Relaxed structures: In0.75Ga0.25As/In0.8125Ga0.1875As0.625P0.375 on In0.5Al0.5As(001)

Each layer is strained to the substrate's lattice, and an alloy is one quasirandom cell.

Bulk In0.8125Ga0.1875As0.625P0.375, strained in its (001) plane (10 As, 3 Ga, 13 In and 6 P atoms), relaxed in r2SCAN+rVV10:
32
Lattice="8.3099 0 0 0 8.3099 0 0 0 11.9565" pbc="T T T"
In 0.058 0.024 0.745
In 4.085 0.028 0.664
In 4.136 4.14 0.717
Ga 0.023 4.14 0.786
P 6.325 4.14 2.098
P 1.989 4.154 2.13
P 2.085 0 2.243
As 6.219 0.007 2.216
In 2.044 2.114 3.649
In 6.275 2.16 3.693
In 6.276 6.141 3.699
In 2.047 6.194 3.656
As 4.144 2.101 5.174
As 4.136 6.205 5.204
As 0.022 2.183 5.303
As 0.037 6.116 5.332
In 4.129 0.017 6.732
In 0.023 0.012 6.762
Ga 0.075 4.129 6.802
In 4.086 4.135 6.775
P 1.995 4.057 8.249
As 6.32 4.153 8.15
As 6.225 8.307 8.275
As 2.079 0.101 8.368
Ga 2.08 2.168 9.731
In 2.081 6.15 9.727
In 6.215 2.12 9.775
In 6.224 6.188 9.775
P 4.034 2.117 11.119
As 0.103 2.194 11.228
P 4.137 6.212 11.21
As 0.013 6.124 11.317

A superlattice of the two layers (39 As, 9 Ga, 39 In and 9 P atoms), relaxed in r2SCAN:
96
Lattice="8.3099 0 0 0 8.3099 0 0 0 36.1888" pbc="T T T"
In 4.156 8.3 0.704
In 0.009 4.168 0.817
Ga 4.145 4.166 0.767
In 0 8.303 0.798
As 6.11 4.163 2.233
As 2.201 4.176 2.262
As 2.115 8.29 2.319
As 6.196 8.304 2.309
In 2.151 2.09 3.836
In 6.161 2.097 3.832
In 2.154 6.219 3.902
In 6.165 6.215 3.852
As 8.308 2.087 5.291
As 8.291 6.226 5.345
As 4.159 2.078 5.515
As 4.188 6.234 5.567
Ga 4.173 0.024 6.901
In 8.281 0.025 6.88
Ga 4.173 4.133 6.897
In 8.283 4.133 6.878
As 2.178 0.002 8.306
As 2.172 4.153 8.286
As 6.12 0.098 8.398
As 6.13 4.059 8.379
In 2.133 2.089 9.862
Ga 6.162 2.091 9.855
In 2.149 6.22 9.861
In 6.17 6.223 9.858
As 8.203 2.073 11.224
As 0.003 6.24 11.322
As 4.25 2.154 11.415
As 4.162 6.151 11.516
In 8.287 4.128 12.835
In 8.289 0.029 12.853
Ga 4.184 4.128 12.891
In 4.176 0.024 12.959
As 2.165 4.119 14.289
As 6.151 4.145 14.351
As 2.038 0.021 14.45
As 6.274 0.003 14.495
In 2.073 6.171 15.919
In 2.073 2.128 15.978
In 6.245 2.12 15.998
In 6.245 6.183 15.984
As 4.153 2.076 17.534
As 0.023 6.094 17.549
As 4.139 6.23 17.5
As 0.01 2.206 17.581
In 0.037 8.295 18.978
Ga 0.006 4.161 19.062
In 4.158 4.164 19.073
In 4.122 8.298 19.081
P 1.971 4.159 20.415
P 6.348 4.172 20.426
P 2.039 8.299 20.529
As 6.276 8.286 20.562
In 2.026 2.11 21.93
In 6.297 2.164 21.986
In 2.028 6.192 21.952
In 6.3 6.137 22.053
As 4.142 2.101 23.438
As 4.124 6.206 23.493
As 0.028 2.185 23.606
As 0.055 6.11 23.662
In 4.124 0.023 25.01
In 0.026 0.016 25.06
Ga 0.082 4.12 25.108
In 4.085 4.128 25.054
As 6.319 4.151 26.433
P 1.999 4.056 26.537
As 6.22 8.308 26.555
As 2.082 0.107 26.652
Ga 2.079 2.172 28.01
In 2.074 6.156 28.003
In 6.22 2.118 28.053
In 6.23 6.188 28.055
P 4.032 2.126 29.375
As 0.106 2.187 29.509
P 4.135 6.204 29.469
As 0.016 6.135 29.608
In 4.075 0.032 30.845
In 4.131 4.138 30.934
In 0.066 0.032 31.009
Ga 0.024 4.136 31.015
P 6.317 4.127 32.304
As 6.174 0.027 32.409
P 1.993 4.151 32.355
P 2.128 0.009 32.473
In 2.087 2.121 33.887
In 6.227 2.158 33.911
In 2.086 6.194 33.872
In 6.228 6.153 33.854
As 0.01 2.087 35.447
As 8.307 6.228 35.416
As 4.148 2.207 35.49
As 4.16 6.104 35.458
